Relaxed structures from a DFT study of these cases:
- Ge on Zn's site with added H near the interface of amorphous HfO2 on amorphous InGaZn4O7
- Ge on Zn's site near the interface of amorphous HfO2 on amorphous InGaZn4O7

They can include metastable forms and reference structures, such as a clean host or a free molecule. Learned potentials proposed many of the starting structures, and made any amorphous part.

A periodic cell (Ga11GeHf40In11O157Zn43), relaxed in r2SCAN:
263
Lattice="11 0 0 0 11 0 0 0 26.5684" pbc="T T T"
O 4.389 8.598 0.102
O 10.938 7.105 0.548
O 2.947 6.449 0.64
In 1.473 2.522 0.842
O 6.754 8.96 0.922
O 9.703 9.484 0.877
Zn 7.325 7.105 1.12
Zn 0.116 10.8 1.051
O 6.164 5.544 1.299
O 1.881 9.981 1.268
Zn 5.887 1.788 1.449
Zn 2.863 8.363 1.434
O 1.271 4.479 1.464
O 5.165 10.972 1.503
In 7.975 10.498 1.601
O 10.847 1.573 2.004
Zn 4.418 5.998 1.97
Zn 3.308 0.051 2.109
Zn 10.153 7.913 2.183
O 7.789 1.447 2.28
O 2.615 1.845 2.461
Zn 5.514 9.139 2.527
O 5.375 3.248 2.565
O 8.889 4.138 2.638
Ga 9.285 2.374 2.748
Zn 6.91 4.361 2.687
O 8.404 7.258 2.778
O 4.206 7.795 2.844
Zn 1.45 5.178 3.214
O 3.436 5.409 3.587
O 0.093 6.517 3.632
O 7.021 9.962 3.576
Zn 0.968 1.841 3.71
In 3.719 3.208 3.739
O 10.247 9.181 3.89
O 3.966 10.569 3.967
In 9.035 5.704 4.11
Zn 5.756 0.237 4.39
O 1.695 3.526 4.418
Zn 8.181 8.684 4.44
O 9.943 1.895 4.484
O 2.171 8.364 4.523
O 7.083 4.88 4.6
Ga 3.582 7.029 4.599
Zn 10.118 10.959 4.66
Ga 0.392 7.962 4.754
O 5.008 2.061 5.032
O 1.258 0.302 5.08
Ga 2.724 10.029 5.15
Zn 6.356 3.367 5.468
O 8.265 7.196 5.659
O 5.04 7.396 5.664
Zn 1.05 4.679 5.898
O 10.054 4.963 5.86
O 8.856 10.424 6.04
Zn 9.554 3.064 6.087
Zn 6.515 6.157 6.06
O 2.386 6.102 6.197
O 5.969 10.841 6.391
Ga 1.176 1.334 6.642
O 0.097 7.959 6.57
O 7.759 2.422 6.716
Zn 4.654 1.322 6.776
Zn 5.323 8.969 6.751
Ga 7.656 0.511 6.91
O 0.442 2.98 6.92
O 5.387 4.533 6.878
O 3.251 9.481 6.877
In 9.472 6.559 7.306
Zn 10.132 9.586 7.252
O 2.839 1.125 7.434
Zn 3.721 5.311 7.42
Zn 2 7.668 7.522
O 0.133 0.252 7.732
O 7.694 5.507 8.001
In 6.644 3.639 8.391
O 6.294 8.316 8.356
O 5.228 2.045 8.513
Ga 2.667 10.447 8.484
O 7.705 0.27 8.731
Zn 0.641 3.911 8.681
O 9.309 8.423 8.653
O 10.794 5.677 8.763
O 3.488 6.868 8.771
O 2.602 4.136 8.854
O 1.521 9.039 8.923
Zn 3.319 2.36 9.199
Ga 0.27 0.954 9.443
Zn 4.583 8.322 9.478
Zn 5.779 0.537 9.559
In 6.748 6.456 9.598
O 4.222 10.253 9.604
O 10.694 2.627 9.815
In 7.615 9.343 9.789
O 2.059 0.751 9.891
O 5.35 4.933 10.109
In 10.785 8.949 10.086
Zn 8.281 1.365 10.417
O 7.387 3.131 10.428
In 3.299 5.486 10.382
O 10.149 10.921 10.423
Ga 10.322 5.901 10.487
O 8.487 6.132 10.893
O 6.051 8 10.886
O 6.918 0.016 11.096
O 4.031 2.182 11.075
O 0.622 7.242 11.078
Zn 5.585 3.372 11.362
O 8.952 8.864 11.449
In 3.438 0.058 11.524
Zn 8.443 4.27 11.633
O 10.495 4.571 11.746
O 3.535 7.361 11.721
Zn 10.75 2.603 11.767
O 1.724 9.72 12.028
Ge 1.922 7.982 12.088
O 2.382 4.761 12.194
Zn 9.415 10.616 12.235
O 9.084 1.6 12.325
Zn 2.701 2.728 12.408
Zn 8.306 7.391 12.525
Ga 5.166 8.04 12.584
O 4.787 9.84 12.647
O 1.004 1.849 13.011
Zn 6.475 10.824 12.964
Zn 0.607 5.401 13.139
O 5.172 3.993 13.22
O 6.534 7.04 13.4
O 3.686 0.971 13.493
O 8.228 4.125 13.571
O 1.465 7.267 13.636
Zn 3.543 4.991 13.799
Zn 1.049 10.932 13.798
O 6.572 1.624 13.856
Ga 8.302 2.291 13.896
Zn 6.524 5.106 13.939
O 9.597 6.671 13.856
O 10.245 9.997 13.867
O 7.227 9.582 14.293
O 2.928 3.187 14.433
Zn 10.7 8.155 14.389
O 4.511 8.178 14.647
Zn 4.081 10.288 14.595
Hf 4.813 2.229 14.704
O 10.954 4.324 14.681
O 2.186 9.748 14.948
Hf 1.11 2.712 15.033
O 9.366 1.55 15.216
Hf 9.271 5.285 15.356
Hf 8.791 10.315 15.402
O 3.034 5.774 15.479
Hf 2.605 7.751 15.491
Hf 6.537 7.856 15.523
O 7.263 5.904 15.605
O 0.995 0.886 15.672
O 4.78 0.679 16.037
O 5.052 3.775 16.065
O 0.653 7.746 16.091
O 8.506 8.327 16.12
O 8.199 3.76 16.226
O 7.579 0.438 16.563
O 10.358 9.909 16.573
O 1.813 3.338 16.838
Hf 1.371 10.329 16.946
O 5.365 6.576 16.996
O 5.877 9.101 16.995
Hf 8.752 2.075 17.241
Hf 3.368 4.649 17.186
O 9.791 6.001 17.154
O 2.918 8.785 17.212
Hf 6.595 4.704 17.378
Hf 10.176 7.991 17.504
Hf 5.864 0.072 17.683
O 2.011 0.741 18.14
O 10.23 3.487 18.084
Hf 4.504 7.913 18.215
O 10.188 0.977 18.266
O 7.237 2.853 18.325
O 2.991 6.264 18.358
Hf 0.903 2.318 18.545
O 4.89 4.283 18.527
O 0.422 9.359 18.637
O 7.659 5.795 18.738
O 8.794 8.655 18.913
O 7.495 0.284 19.022
O 4.744 9.881 18.973
O 5.093 1.492 19.214
O 2.318 3.826 19.215
Hf 9.544 5.11 19.2
O 0.264 6.823 19.283
Hf 9.351 10.605 19.593
O 5.642 7.419 19.843
Hf 4.187 3.23 20.111
Hf 1.815 5.671 20.127
Hf 7.202 1.993 20.333
Hf 7.671 7.706 20.31
O 8.641 3.639 20.385
Hf 1.087 8.79 20.416
O 0.626 1.997 20.526
O 2.401 10.32 20.609
Hf 4.359 10.974 20.57
O 10.94 4.668 20.735
O 2.732 7.56 20.676
O 8.987 1.136 20.836
O 8.97 6.4 20.938
O 5.894 3.42 21.115
O 10.873 10.346 21.056
O 3.341 1.672 21.204
O 3.55 4.971 21.219
O 8.35 9.517 21.277
O 6.163 0.522 21.436
Hf 10.008 2.751 21.585
Hf 4.694 7.369 21.694
Hf 1.583 0.735 21.885
O 4.718 9.439 21.891
O 10.959 7.963 22.052
O 6.716 7.983 22.165
O 1.393 5.903 22.325
Hf 10.191 5.906 22.506
O 5.754 5.877 22.631
O 7.851 2.536 22.658
Hf 6.601 10.037 22.724
O 1.696 3.171 22.913
Hf 9.918 9.861 22.881
O 10.818 1.143 22.951
Hf 6.535 4.063 22.989
O 1.571 9.711 23.039
O 10.29 3.948 23.211
Hf 2.906 4.606 23.153
O 3.583 7.308 23.38
O 8.27 5.482 23.451
Hf 1.55 7.686 23.464
O 8.297 10.885 23.546
O 4.611 3.464 23.621
O 2.355 0.951 23.819
O 8.856 8.25 23.771
Hf 7.108 7.077 24.107
O 5.735 0.586 24.218
Hf 0.52 2.442 24.508
O 10.949 6.717 24.471
O 6.086 8.893 24.5
Hf 7.748 1.487 24.663
O 2.437 5.664 24.83
O 10.75 9.7 24.789
Hf 4.065 1.863 24.857
Zn 9.132 4.129 24.917
O 7.179 3.563 24.975
O 9.534 2.088 25.115
Hf 1.838 10.402 25.083
O 5.599 6.091 25.237
O 2.116 8.369 25.293
Hf 3.906 7.126 25.476
O 2.399 2.923 25.558
O 10.981 4.098 25.732
Hf 9.842 8.1 25.662
O 3.681 0.018 25.766
O 8.175 7.01 25.914
O 0.805 0.903 26.05
Hf 5.569 10.166 26.073
O 7.307 0.352 26.301
Zn 5.907 4.382 26.28
O 5.115 2.581 26.372
Hf 1.085 5.643 26.402

A periodic cell (Ga11GeHf40In11O157Zn43), relaxed in r2SCAN:
263
Lattice="11 0 0 0 11 0 0 0 26.5684" pbc="T T T"
O 4.387 8.604 0.11
O 2.94 6.468 0.639
O 10.944 7.117 0.56
In 1.463 2.534 0.832
O 6.755 8.969 0.917
O 9.699 9.496 0.897
Zn 0.12 10.804 1.044
Zn 7.318 7.109 1.109
O 6.15 5.553 1.32
Zn 5.877 1.795 1.442
Zn 2.84 8.372 1.406
O 1.849 9.977 1.401
O 1.279 4.492 1.466
O 5.151 10.978 1.524
In 7.968 10.515 1.593
O 10.838 1.589 2.018
Zn 4.398 6.024 1.965
Zn 3.298 0.063 2.134
Zn 10.145 7.928 2.18
O 7.782 1.451 2.312
O 2.603 1.868 2.467
Zn 5.509 9.146 2.496
O 5.381 3.242 2.599
O 8.879 4.145 2.667
Zn 6.902 4.374 2.698
Ga 9.279 2.381 2.763
O 8.399 7.265 2.783
O 4.195 7.819 2.852
Zn 1.438 5.192 3.212
O 3.42 5.438 3.609
O 7.006 9.967 3.577
Zn 0.962 1.855 3.709
In 3.704 3.229 3.736
O 0.084 6.527 3.654
O 10.224 9.197 3.918
O 3.938 10.598 4.007
In 9.017 5.72 4.124
Zn 5.74 0.244 4.38
O 1.687 3.543 4.436
Zn 8.163 8.689 4.428
O 9.938 1.912 4.509
O 7.069 4.893 4.62
Ga 3.59 7.072 4.586
O 2.156 8.371 4.573
Zn 10.093 10.975 4.69
Ga 0.369 7.977 4.771
O 4.981 2.078 5.042
O 1.235 0.323 5.097
Ga 2.696 10.049 5.178
Zn 6.321 3.383 5.472
O 8.24 7.215 5.663
O 5.024 7.423 5.677
Zn 1.028 4.704 5.919
O 10.025 4.982 5.872
Zn 9.535 3.087 6.109
Zn 6.487 6.17 6.079
O 8.835 10.463 6.076
O 2.347 6.104 6.286
O 5.952 10.862 6.378
Ga 1.146 1.373 6.649
O 0.047 7.975 6.578
O 7.736 2.449 6.731
Zn 4.618 1.314 6.772
Zn 5.3 9.004 6.751
Ga 7.621 0.537 6.944
O 0.435 3.023 6.945
O 5.342 4.554 6.863
O 3.233 9.512 6.902
In 9.435 6.592 7.318
Zn 10.111 9.611 7.291
O 2.805 1.152 7.434
Zn 3.693 5.311 7.515
Zn 1.952 7.657 7.57
O 0.083 0.306 7.727
O 7.635 5.548 7.984
O 6.261 8.347 8.343
In 6.574 3.677 8.403
O 5.199 2.062 8.479
Ga 2.61 10.469 8.496
Zn 0.684 3.967 8.727
O 10.741 5.684 8.749
O 9.257 8.452 8.671
O 7.634 0.294 8.754
O 3.492 6.888 8.839
O 2.628 4.19 8.933
O 1.415 9.074 8.88
Zn 3.29 2.388 9.223
Ga 0.236 0.997 9.445
Zn 4.56 8.373 9.479
In 6.708 6.475 9.607
O 4.164 10.275 9.604
Zn 5.667 0.649 9.678
O 10.729 2.679 9.82
In 7.533 9.388 9.799
O 2.019 0.769 9.879
O 5.371 4.864 9.986
In 10.716 9.019 10.143
Zn 8.256 1.345 10.439
O 7.393 3.119 10.383
O 10.06 10.991 10.387
In 3.364 5.576 10.539
Ga 10.242 5.93 10.472
O 8.405 6.132 10.879
O 6.002 8.004 10.855
O 4.095 2.085 11.027
O 6.828 0.047 11.117
O 0.253 7.319 11.187
Zn 5.601 3.357 11.353
O 8.84 8.966 11.451
Zn 8.421 4.253 11.63
In 3.343 10.955 11.562
O 10.422 4.588 11.719
Zn 10.796 2.66 11.785
Ge 2.001 7.933 11.788
O 1.568 9.742 11.976
O 2.243 4.591 12.083
O 9.098 1.641 12.304
Zn 9.418 10.671 12.264
Zn 2.761 2.677 12.378
O 4.208 6.394 12.36
Zn 8.408 7.425 12.522
Ga 5.222 7.884 12.639
O 4.726 9.682 12.604
O 1.04 1.822 12.979
Zn 6.4 10.746 12.981
Zn 0.612 5.435 13.08
O 5.279 3.859 13.206
O 6.717 7.087 13.449
O 3.765 0.927 13.454
O 1.546 7.287 13.484
O 8.224 4.112 13.56
Zn 3.593 5.069 13.646
O 9.668 6.656 13.826
Zn 1.044 10.908 13.75
O 6.613 1.543 13.876
Ga 8.303 2.279 13.896
Zn 6.516 5.144 13.883
O 10.232 9.985 13.86
Zn 10.826 8.146 14.247
O 7.23 9.605 14.338
O 3.003 3.208 14.369
O 10.98 4.287 14.627
Zn 4.129 10.257 14.607
Hf 4.864 2.23 14.679
O 4.605 8.197 14.726
O 2.213 9.762 14.887
Hf 1.194 2.724 14.996
O 9.362 1.512 15.2
Hf 9.298 5.268 15.306
Hf 2.637 7.724 15.334
O 3.06 5.755 15.447
Hf 8.825 10.294 15.427
Hf 6.597 7.846 15.543
O 1.03 0.901 15.644
O 7.285 5.878 15.6
O 4.809 0.651 16.026
O 0.69 7.731 16.005
O 5.101 3.755 16.058
O 8.556 8.316 16.133
O 8.232 3.745 16.205
O 7.628 0.406 16.626
O 10.417 9.906 16.591
O 1.873 3.334 16.822
Hf 1.434 10.293 16.884
O 5.382 6.527 17.008
Hf 3.411 4.671 17.145
O 9.815 5.972 17.103
O 2.971 8.735 17.096
O 5.95 9.068 17.059
Hf 8.789 2.076 17.214
Hf 6.623 4.695 17.355
Hf 10.257 7.95 17.462
Hf 5.871 0.043 17.676
O 2.017 0.709 18.12
O 10.263 3.474 18.077
Hf 4.5 7.9 18.174
O 10.177 0.961 18.291
O 7.271 2.824 18.313
O 3.005 6.244 18.386
Hf 0.931 2.294 18.522
O 4.914 4.271 18.515
O 0.605 9.223 18.573
O 7.694 5.809 18.725
O 8.892 8.629 18.931
O 4.682 9.884 18.949
O 7.441 0.226 19.084
O 5.108 1.495 19.221
O 2.313 3.801 19.235
Hf 9.581 5.11 19.172
O 0.222 6.699 19.223
Hf 9.304 10.608 19.592
O 5.641 7.419 19.831
Hf 4.195 3.235 20.09
Hf 1.815 5.655 20.111
Hf 7.195 1.994 20.319
Hf 7.685 7.679 20.267
O 8.639 3.632 20.383
Hf 1.116 8.825 20.417
O 0.618 1.994 20.512
O 2.409 10.339 20.636
Hf 4.373 10.978 20.562
O 2.708 7.549 20.703
O 10.928 4.654 20.765
O 8.967 1.131 20.854
O 8.962 6.381 20.944
O 10.857 10.341 21.02
O 5.897 3.418 21.121
O 3.348 1.68 21.191
O 3.557 4.97 21.227
O 8.337 9.508 21.285
O 6.156 0.529 21.465
Hf 10 2.75 21.573
Hf 4.702 7.35 21.676
Hf 1.588 0.772 21.871
O 4.737 9.421 21.866
O 10.959 7.943 22.042
O 6.728 7.951 22.15
O 1.391 5.883 22.338
Hf 10.193 5.89 22.487
O 7.854 2.534 22.688
O 5.743 5.869 22.662
Hf 6.621 10.007 22.692
O 1.688 3.144 22.896
Hf 9.929 9.855 22.865
O 10.821 1.129 22.96
Hf 6.525 4.051 22.994
O 1.517 9.711 23.022
Hf 2.897 4.585 23.146
O 10.289 3.929 23.226
O 3.59 7.333 23.376
Hf 1.553 7.675 23.445
O 8.271 5.469 23.464
O 4.603 3.454 23.631
O 8.296 10.867 23.555
O 2.389 0.94 23.8
O 8.864 8.24 23.77
Hf 7.111 7.07 24.097
O 5.719 0.6 24.257
Hf 0.494 2.455 24.502
O 10.965 6.719 24.488
O 6.085 8.896 24.494
Hf 7.75 1.482 24.648
O 2.451 5.669 24.828
O 10.734 9.715 24.8
Hf 4.061 1.858 24.869
Zn 9.112 4.131 24.917
O 7.157 3.553 24.993
Hf 1.818 10.412 25.036
O 9.526 2.087 25.137
O 5.603 6.107 25.26
O 2.119 8.39 25.279
O 2.371 2.931 25.539
Hf 3.91 7.142 25.46
O 10.966 4.108 25.748
Hf 9.846 8.099 25.652
O 3.653 0.015 25.79
O 8.178 7.013 25.919
O 0.809 0.9 26.058
Hf 5.557 10.175 26.058
O 7.28 0.379 26.322
Zn 5.888 4.391 26.28
O 5.062 2.61 26.409
Hf 1.081 5.654 26.386

A periodic cell (Ga11GeHf40In11O157Zn43, charge +1, net moment 1 μB), relaxed in r2SCAN:
263
Lattice="11 0 0 0 11 0 0 0 26.5684" pbc="T T T"
O 4.385 8.602 0.113
O 2.945 6.458 0.64
O 10.943 7.111 0.554
In 1.494 2.518 0.837
O 6.758 8.964 0.922
O 9.706 9.491 0.885
Zn 0.131 10.797 1.048
Zn 7.326 7.107 1.118
O 6.165 5.545 1.31
Zn 5.894 1.79 1.443
Zn 2.854 8.362 1.429
O 1.866 9.973 1.376
O 1.286 4.475 1.463
O 5.168 10.975 1.52
In 7.976 10.507 1.592
O 10.863 1.578 2.007
Zn 4.416 6.008 1.962
Zn 3.315 0.05 2.13
Zn 10.159 7.922 2.181
O 7.801 1.447 2.291
O 2.629 1.852 2.466
Zn 5.52 9.143 2.518
O 5.404 3.235 2.597
O 8.902 4.137 2.648
Ga 9.3 2.373 2.743
Zn 6.926 4.364 2.685
O 8.412 7.256 2.783
O 4.215 7.8 2.852
Zn 1.46 5.174 3.21
O 3.443 5.414 3.594
O 0.103 6.51 3.645
O 7.029 9.96 3.581
Zn 0.981 1.84 3.707
In 3.728 3.211 3.737
O 10.247 9.176 3.905
O 3.976 10.572 3.992
In 9.048 5.702 4.111
Zn 5.768 0.236 4.391
O 1.708 3.523 4.428
Zn 8.184 8.667 4.419
O 9.953 1.893 4.487
O 7.097 4.878 4.61
Ga 3.601 7.044 4.584
O 2.179 8.359 4.551
Zn 10.117 10.959 4.657
Ga 0.397 7.959 4.761
O 5.01 2.06 5.045
O 1.265 0.303 5.089
Ga 2.727 10.03 5.16
Zn 6.356 3.365 5.456
O 8.267 7.197 5.666
O 5.035 7.39 5.688
Zn 1.05 4.676 5.9
O 10.054 4.96 5.869
Zn 9.555 3.061 6.082
Zn 6.519 6.157 6.052
O 8.873 10.447 6.059
O 2.374 6.092 6.226
O 5.979 10.841 6.401
Ga 1.18 1.333 6.647
O 0.093 7.956 6.576
O 7.761 2.428 6.727
Zn 4.655 1.313 6.779
Zn 5.33 8.973 6.756
Ga 7.661 0.517 6.923
O 0.441 2.974 6.927
O 5.392 4.533 6.88
O 3.259 9.489 6.889
In 9.473 6.558 7.307
Zn 10.135 9.584 7.255
O 2.842 1.134 7.448
Zn 3.732 5.319 7.416
Zn 1.999 7.658 7.526
O 0.158 0.237 7.745
O 7.694 5.506 8.013
In 6.64 3.642 8.39
O 6.302 8.322 8.365
O 5.237 2.042 8.513
Ga 2.661 10.445 8.488
O 7.709 0.271 8.742
Zn 0.645 3.907 8.684
O 9.316 8.42 8.662
O 10.79 5.669 8.761
O 3.504 6.864 8.78
O 2.604 4.135 8.865
O 1.527 9.025 8.925
Zn 3.323 2.356 9.197
Ga 0.272 0.951 9.451
Zn 4.585 8.325 9.491
Zn 5.776 0.539 9.569
In 6.75 6.461 9.601
O 4.221 10.253 9.604
O 10.699 2.623 9.816
In 7.622 9.345 9.797
O 2.058 0.741 9.899
O 5.358 4.929 10.102
In 10.796 8.952 10.094
Zn 8.276 1.358 10.43
O 7.386 3.128 10.416
In 3.309 5.482 10.383
O 10.15 10.917 10.427
Ga 10.32 5.897 10.483
O 8.489 6.13 10.884
O 6.054 7.993 10.89
O 6.912 0.008 11.099
O 4.037 2.175 11.064
O 0.621 7.23 11.064
Zn 5.588 3.365 11.362
O 8.958 8.86 11.447
In 3.428 0.047 11.525
Zn 8.441 4.268 11.626
O 10.495 4.566 11.735
O 3.535 7.356 11.706
Zn 10.746 2.599 11.773
O 1.711 9.694 11.995
Ge 1.921 7.963 12.082
O 2.387 4.751 12.172
Zn 9.422 10.611 12.246
O 9.079 1.595 12.321
Zn 2.706 2.712 12.406
Zn 8.307 7.39 12.528
Ga 5.164 8.034 12.599
O 4.784 9.835 12.632
O 1.005 1.833 12.997
Zn 6.468 10.821 12.972
Zn 0.591 5.399 13.139
O 5.163 3.995 13.202
O 6.543 7.032 13.391
O 3.682 0.964 13.476
O 8.214 4.114 13.549
O 1.467 7.245 13.622
O 6.563 1.627 13.843
Zn 3.532 4.98 13.795
O 9.611 6.654 13.832
Zn 1.041 10.927 13.805
Ga 8.297 2.284 13.903
Zn 6.512 5.098 13.94
O 10.245 9.982 13.873
O 7.237 9.582 14.286
O 2.921 3.176 14.417
Zn 10.694 8.141 14.399
O 4.516 8.165 14.616
Zn 4.075 10.284 14.589
Hf 4.808 2.226 14.704
O 10.946 4.301 14.658
O 2.183 9.73 14.921
Hf 1.106 2.699 15.034
O 9.371 1.537 15.209
Hf 9.262 5.269 15.337
Hf 8.799 10.299 15.419
O 3.028 5.763 15.468
Hf 2.61 7.741 15.482
Hf 6.545 7.852 15.524
O 7.259 5.895 15.593
O 0.999 0.869 15.664
O 4.772 0.671 16.023
O 5.044 3.773 16.052
O 0.661 7.731 16.081
O 8.512 8.312 16.111
O 8.188 3.74 16.197
O 7.579 0.43 16.562
O 10.367 9.89 16.598
O 1.811 3.329 16.828
Hf 1.381 10.311 16.946
O 5.362 6.582 16.983
O 5.88 9.102 16.99
O 9.777 5.983 17.119
Hf 8.75 2.073 17.238
Hf 3.357 4.654 17.189
O 2.943 8.791 17.181
Hf 6.595 4.703 17.37
Hf 10.199 7.956 17.519
Hf 5.858 0.074 17.679
O 1.999 0.733 18.138
O 10.223 3.479 18.073
Hf 4.508 7.915 18.21
O 10.181 0.966 18.27
O 7.238 2.86 18.316
O 2.982 6.278 18.351
Hf 0.895 2.313 18.542
O 4.887 4.292 18.514
O 0.5 9.285 18.631
O 7.663 5.798 18.718
O 8.815 8.654 18.917
O 7.478 0.29 19.024
O 4.737 9.889 18.971
O 5.094 1.504 19.208
O 2.308 3.838 19.202
Hf 9.549 5.113 19.187
O 0.201 6.73 19.218
Hf 9.322 10.613 19.6
O 5.638 7.419 19.842
Hf 4.183 3.249 20.107
Hf 1.79 5.673 20.124
Hf 7.192 2.009 20.329
Hf 7.669 7.71 20.308
O 8.632 3.642 20.385
O 0.61 2.015 20.523
Hf 1.113 8.846 20.453
O 2.405 10.362 20.624
Hf 4.368 10.996 20.569
O 2.711 7.561 20.682
O 8.968 1.143 20.844
O 10.923 4.668 20.754
O 8.951 6.395 20.94
O 10.857 10.368 21.047
O 5.889 3.435 21.114
O 3.342 1.7 21.191
O 3.528 4.965 21.224
O 8.335 9.524 21.277
O 6.159 0.538 21.446
Hf 9.988 2.761 21.592
Hf 4.69 7.374 21.696
Hf 1.582 0.786 21.887
O 4.72 9.447 21.879
O 10.952 7.957 22.041
O 6.712 7.983 22.167
O 1.382 5.895 22.331
Hf 10.176 5.909 22.504
O 5.738 5.884 22.643
O 7.845 2.548 22.669
Hf 6.599 10.037 22.72
O 1.672 3.143 22.899
Hf 9.92 9.87 22.883
O 10.814 1.144 22.967
Hf 6.521 4.07 22.993
O 1.534 9.708 23.012
O 10.277 3.951 23.226
Hf 2.88 4.586 23.153
O 3.578 7.333 23.379
O 8.258 5.486 23.457
Hf 1.54 7.678 23.461
O 8.291 10.889 23.549
O 4.596 3.465 23.623
O 2.398 0.938 23.797
O 8.854 8.258 23.774
Hf 7.104 7.085 24.111
O 5.721 0.597 24.233
Hf 0.489 2.459 24.52
O 10.945 6.723 24.477
O 6.076 8.903 24.502
Hf 7.741 1.493 24.661
O 2.431 5.677 24.824
O 10.745 9.712 24.792
Hf 4.066 1.863 24.864
Zn 9.109 4.145 24.925
O 7.16 3.565 24.981
Hf 1.832 10.413 25.042
O 9.52 2.095 25.137
O 5.596 6.104 25.249
O 2.116 8.39 25.286
O 2.378 2.936 25.535
Hf 3.902 7.14 25.47
O 10.96 4.113 25.743
Hf 9.842 8.105 25.661
O 3.661 0.023 25.79
O 8.176 7.014 25.918
O 0.814 0.901 26.048
Hf 5.556 10.173 26.076
O 7.288 0.37 26.31
Zn 5.894 4.391 26.281
O 5.085 2.6 26.396
Hf 1.082 5.645 26.401
